Relaxed structures: I4/mmm TiAl3(112) on Pm-3m Ni3Si(110)

2 cells of TiAl3(112) on 3 of Ni3Si(110), with [11-1] along [1-10]; the film is strained by −3.2% and −3.9% in the plane and +0.6% along its normal. The learned potential PET-MAD placed the film on the substrate, for up to three pairs of terminations. DFT then relaxed up to 6 Å on each side of the interface, with the rest of the substrate held and the rest of the film rigid, and the same atoms of each slab alone.

The interface (36 Al, 45 Ni, 15 Si and 12 Ti atoms), relaxed in r2SCAN+rVV10:
108
Lattice="0 4.8902 0 -10.3737 0 0 0 0 38.4" pbc="T T F"
Ni -6.916 0.004 7.051
Ni -3.458 0.004 7.051
Ni -0.001 0.004 7.051
Si -6.915 2.448 7.149
Si -3.457 2.448 7.149
Si 0 2.448 7.149
Ni -8.645 1.234 8.159
Ni -5.187 1.234 8.159
Ni -1.729 1.234 8.159
Ni -8.645 3.662 8.159
Ni -5.187 3.662 8.159
Ni -1.73 3.662 8.159
Si -10.372 0.002 9.415
Si -6.914 0.002 9.415
Si -3.456 0.002 9.415
Ni -6.916 2.447 9.466
Ni -3.458 2.447 9.466
Ni 0 2.447 9.466
Ni -8.645 1.218 10.639
Ni -5.187 1.218 10.639
Ni -1.73 1.218 10.639
Ni -8.645 3.673 10.639
Ni -5.187 3.673 10.639
Ni -1.729 3.673 10.639
Ni -6.916 0 11.86
Ni -3.458 0 11.86
Ni 0 0 11.86
Si -6.916 2.445 11.86
Si -3.458 2.445 11.86
Si 0 2.445 11.86
Ni -8.643 1.225 13.07
Ni -5.188 1.223 13.073
Ni -1.73 1.226 13.068
Ni -8.642 3.671 13.083
Ni -5.187 3.675 13.082
Ni -1.732 3.673 13.084
Si 0 0.001 14.295
Ni -6.902 2.445 14.298
Ni -3.473 2.444 14.297
Ni 0 2.446 14.304
Si -6.903 4.888 14.318
Si -3.472 4.888 14.319
Ni -8.614 1.224 15.497
Ni -5.189 1.215 15.529
Ni -1.76 1.222 15.494
Ni -5.187 3.648 15.538
Ni -8.621 3.659 15.523
Ni -1.755 3.658 15.523
Ni -0.001 0.008 16.648
Si -0.001 2.428 16.71
Ni -3.458 0.002 16.764
Si -6.941 2.454 16.793
Si -3.435 2.454 16.792
Ni -6.917 4.889 16.763
Ni -8.648 1.215 17.932
Ni -1.728 1.218 17.927
Ni -5.188 1.271 17.972
Ni -8.695 3.664 17.969
Ni -5.185 3.665 17.953
Ni -1.683 3.665 17.966
Al -0.011 2.409 19.403
Al -6.596 0.004 19.476
Al -3.814 0.007 19.505
Ti -7.762 2.424 19.895
Ti -2.643 2.426 19.884
Al -9.107 0.02 19.972
Al -1.3 0.022 19.972
Al -5.204 2.556 19.99
Ti -5.204 1.062 22.145
Ti -0.016 1.087 22.116
Al -6.505 3.541 22.125
Al -3.903 3.541 22.125
Al -7.791 1.054 22.162
Al -2.616 1.056 22.158
Al -9.107 3.493 22.176
Al -1.301 3.494 22.174
Al -9.088 2.137 24.458
Al -6.503 2.138 24.459
Al -3.901 2.137 24.458
Al -1.316 2.138 24.459
Ti -7.797 4.582 24.456
Al -5.207 4.583 24.455
Ti -2.61 4.582 24.456
Al -0.02 4.583 24.455
Al -9.096 0.744 26.755
Al -6.495 0.743 26.754
Al -3.909 0.744 26.755
Al -1.308 0.743 26.754
Al -7.8 3.19 26.751
Ti -5.204 3.189 26.752
Al -2.613 3.19 26.751
Ti -0.017 3.189 26.752
Al -5.203 1.816 29.021
Al -0.016 1.816 29.021
Ti -7.795 1.782 29.064
Ti -2.608 1.782 29.064
Al -9.088 4.236 29.059
Al -6.504 4.236 29.057
Al -3.901 4.236 29.059
Al -1.317 4.236 29.057
Ti -5.203 0.421 31.288
Ti -0.016 0.421 31.288
Al -7.795 0.286 31.414
Al -2.608 0.286 31.414
Al -9.118 2.81 31.371
Al -6.475 2.813 31.368
Al -3.931 2.81 31.371
Al -1.288 2.813 31.368

The strained slab of I4/mmm TiAl3(112) alone (36 Al and 12 Ti atoms), relaxed in r2SCAN+rVV10:
48
Lattice="0 4.8902 0 -10.3737 0 0 0 0 25.6" pbc="T T F"
Al -5.208 2.495 6.88
Al -0.021 2.495 6.88
Al -9.067 4.882 7.017
Al -6.535 4.883 7.016
Al -3.88 4.882 7.017
Al -1.348 4.883 7.016
Ti -7.801 2.4 7.12
Ti -2.614 2.4 7.12
Ti -5.208 1.046 9.312
Ti -0.021 1.046 9.312
Al -9.105 3.483 9.328
Al -6.497 3.483 9.328
Al -3.919 3.483 9.328
Al -1.31 3.483 9.328
Al -7.801 1.017 9.37
Al -2.614 1.017 9.37
Al -9.092 2.106 11.655
Al -6.507 2.107 11.656
Al -3.906 2.106 11.655
Al -1.32 2.107 11.656
Ti -7.801 4.551 11.654
Al -5.211 4.552 11.652
Ti -2.615 4.551 11.654
Al -0.024 4.552 11.652
Al -7.804 3.159 13.948
Ti -5.208 3.158 13.95
Al -2.617 3.159 13.948
Ti -0.021 3.158 13.95
Al -9.1 0.714 13.952
Al -6.499 0.712 13.951
Al -3.913 0.714 13.952
Al -1.312 0.712 13.951
Al -5.207 1.786 16.218
Al -0.02 1.786 16.218
Ti -7.799 1.752 16.261
Ti -2.612 1.752 16.261
Al -9.092 4.205 16.256
Al -6.508 4.205 16.254
Al -3.905 4.205 16.256
Al -1.322 4.205 16.254
Ti -5.207 0.39 18.485
Ti -0.02 0.39 18.485
Al -7.799 0.255 18.611
Al -2.612 0.255 18.611
Al -9.122 2.779 18.568
Al -6.479 2.782 18.565
Al -3.935 2.779 18.568
Al -1.293 2.782 18.565

The interface (36 Al, 45 Ni, 15 Si and 12 Ti atoms), relaxed in r2SCAN+rVV10:
108
Lattice="0 4.8902 0 -10.3737 0 0 0 0 38.4" pbc="T T F"
Ni -8.644 1.194 7.039
Ni -5.186 1.194 7.039
Ni -1.728 1.194 7.039
Ni -8.643 3.703 7.038
Ni -5.185 3.703 7.038
Ni -1.727 3.703 7.038
Si -10.371 0.003 8.096
Si -6.913 0.003 8.096
Si -3.455 0.003 8.096
Ni -6.915 2.448 8.178
Ni -3.457 2.448 8.178
Ni 0.001 2.448 8.178
Ni -8.645 1.224 9.399
Ni -5.187 1.224 9.399
Ni -1.729 1.224 9.399
Ni -8.644 3.669 9.4
Ni -5.186 3.669 9.4
Ni -1.728 3.669 9.4
Ni -6.916 0.001 10.592
Ni -3.458 0.001 10.592
Ni 0 0.001 10.592
Si -10.371 2.446 10.592
Si -6.913 2.446 10.592
Si -3.455 2.446 10.592
Ni -8.645 1.223 11.812
Ni -5.187 1.223 11.812
Ni -1.729 1.223 11.812
Ni -8.645 3.668 11.812
Ni -5.187 3.668 11.812
Ni -1.729 3.668 11.812
Si -10.362 0 13.017
Si -6.921 0.007 13.014
Si -3.454 0.004 13.001
Ni -10.364 2.442 13.041
Ni -6.922 2.442 13.042
Ni -3.452 2.444 13.044
Ni -5.198 3.699 14.214
Ni -1.704 3.675 14.232
Ni -8.646 1.237 14.295
Ni -1.702 1.23 14.272
Ni -5.193 1.257 14.274
Ni -8.642 3.674 14.261
Ni -3.451 0.006 15.409
Si -3.428 2.45 15.448
Ni -10.348 0.006 15.48
Ni -6.929 0.006 15.462
Si -10.346 2.449 15.511
Si -6.945 2.432 15.491
Ni -5.187 3.608 16.62
Ni -5.159 1.198 16.73
Ni -1.725 3.683 16.672
Ni -1.734 1.221 16.752
Ni -8.623 3.642 16.774
Ni -8.632 1.188 16.854
Si -3.496 4.842 17.71
Si -6.778 0.003 17.768
Si -0.025 4.846 17.797
Ni -3.477 2.468 17.936
Ni -0.064 2.451 18.033
Ni -6.84 2.464 18.05
Al -8.571 3.593 19.437
Al -1.985 1.328 19.496
Ti -4.672 1.174 19.766
Al -5.921 3.647 19.921
Ti -9.804 1.141 19.988
Al -7.247 1.262 20.011
Al -3.369 3.676 19.978
Al -0.716 3.676 19.999
Ti -2.053 4.729 22.093
Al -0.778 2.242 22.214
Al -8.554 2.281 22.159
Al -5.955 2.264 22.207
Al -3.35 2.251 22.183
Al -9.845 4.697 22.241
Ti -7.264 4.688 22.181
Al -4.655 4.721 22.184
Al -8.546 0.873 24.495
Al -5.945 0.872 24.494
Al -3.359 0.873 24.495
Al -0.758 0.872 24.494
Ti -9.841 3.317 24.493
Al -7.25 3.318 24.492
Ti -4.654 3.317 24.493
Al -2.063 3.318 24.492
Al -9.843 1.925 26.788
Ti -7.247 1.924 26.789
Al -4.656 1.925 26.788
Ti -2.06 1.924 26.789
Al -8.538 4.368 26.79
Al -5.952 4.37 26.791
Al -3.351 4.368 26.79
Al -0.765 4.37 26.791
Ti -9.838 0.517 29.101
Ti -4.652 0.517 29.101
Al -7.246 0.551 29.057
Al -2.059 0.551 29.057
Al -8.548 2.971 29.094
Al -5.945 2.971 29.096
Al -3.361 2.971 29.094
Al -0.758 2.971 29.096
Ti -7.246 4.046 31.325
Ti -2.059 4.046 31.325
Al -8.519 1.548 31.404
Al -5.974 1.545 31.407
Al -3.332 1.548 31.404
Al -0.787 1.545 31.407
Al -9.838 3.912 31.451
Al -4.652 3.912 31.451

The interface (36 Al, 45 Ni, 15 Si and 12 Ti atoms), relaxed in r2SCAN+rVV10:
108
Lattice="0 4.8902 0 -10.3737 0 0 0 0 38.4" pbc="T T F"
Ni -8.644 4.085 6.745
Ni -5.186 4.085 6.745
Ni -1.728 4.085 6.745
Ni -10.373 2.481 7.725
Ni -6.915 2.481 7.725
Ni -3.457 2.481 7.725
Si -10.373 0.057 7.828
Si -6.915 0.057 7.828
Si -3.457 0.057 7.828
Ni -8.645 1.178 8.854
Ni -5.187 1.178 8.854
Ni -1.73 1.178 8.854
Ni -8.645 3.602 9.021
Ni -5.187 3.602 9.021
Ni -1.729 3.602 9.021
Ni -6.916 0.012 10.187
Ni -3.459 0.012 10.187
Ni -0.001 0.012 10.187
Si -10.371 2.437 10.164
Si -6.913 2.437 10.164
Si -3.455 2.437 10.164
Ni -8.645 1.244 11.366
Ni -5.187 1.244 11.366
Ni -1.729 1.244 11.366
Ni -8.645 3.684 11.415
Ni -5.187 3.684 11.415
Ni -1.729 3.684 11.415
Si -6.916 0 12.608
Si -3.458 0 12.608
Si 0 0 12.608
Ni -6.916 2.445 12.608
Ni -3.458 2.445 12.608
Ni 0 2.445 12.608
Ni -8.657 1.225 13.83
Ni -1.715 1.187 13.799
Ni -8.627 3.666 13.808
Ni -5.18 3.722 13.774
Ni -5.167 1.278 13.886
Ni -1.731 3.631 13.863
Ni -6.914 0.027 15.038
Si -3.442 2.427 15.046
Ni -10.344 4.845 15.042
Ni -3.451 0.001 15.08
Si -6.943 2.4 15.075
Si -10.327 2.451 15.07
Ni -5.221 3.514 16.112
Ni -1.653 1.257 16.201
Ni -8.579 3.588 16.206
Ni -8.674 1.224 16.309
Ni -1.734 3.607 16.313
Ni -5.187 1.136 16.415
Si -0.062 0.139 17.433
Si -3.404 0.174 17.41
Ni -6.829 2.178 17.936
Ni -10.122 2.666 17.885
Si -5.969 4.482 17.949
Ni -4.15 2.838 18.162
Ni -8.223 4.702 18.189
Ni -1.887 1.59 18.543
Ni -1.795 4.018 18.66
Al -8.317 2.865 19.862
Ti -4.341 0.365 19.985
Ti -9.684 0.339 20.058
Al -6.989 0.52 20.104
Al -5.682 2.866 20.096
Al -3.107 2.81 20.303
Al -0.483 2.781 20.26
Al -1.83 0.475 20.539
Al -8.271 1.446 22.372
Al -5.694 1.438 22.419
Al -9.56 3.877 22.434
Ti -6.979 3.884 22.403
Al -4.396 3.899 22.448
Al -0.485 1.419 22.546
Al -3.113 1.437 22.559
Ti -1.788 3.833 22.576
Al -8.273 0.033 24.781
Al -5.672 0.032 24.78
Al -3.086 0.033 24.781
Al -0.485 0.032 24.78
Ti -9.567 2.478 24.779
Al -6.977 2.478 24.777
Ti -4.381 2.478 24.779
Al -1.79 2.478 24.777
Al -9.57 1.085 27.073
Ti -6.974 1.084 27.075
Al -4.383 1.085 27.073
Ti -1.787 1.084 27.075
Al -8.265 3.529 27.076
Al -5.679 3.53 27.077
Al -3.078 3.529 27.076
Al -0.492 3.53 27.077
Al -6.973 4.602 29.343
Al -1.786 4.602 29.343
Al -8.274 2.131 29.379
Al -5.671 2.131 29.381
Al -3.088 2.131 29.379
Al -0.485 2.131 29.381
Ti -9.565 4.568 29.386
Ti -4.378 4.568 29.386
Ti -6.973 3.206 31.61
Ti -1.786 3.206 31.61
Al -8.245 0.708 31.69
Al -5.701 0.705 31.693
Al -3.059 0.708 31.69
Al -0.514 0.705 31.693
Al -9.565 3.072 31.736
Al -4.378 3.072 31.736
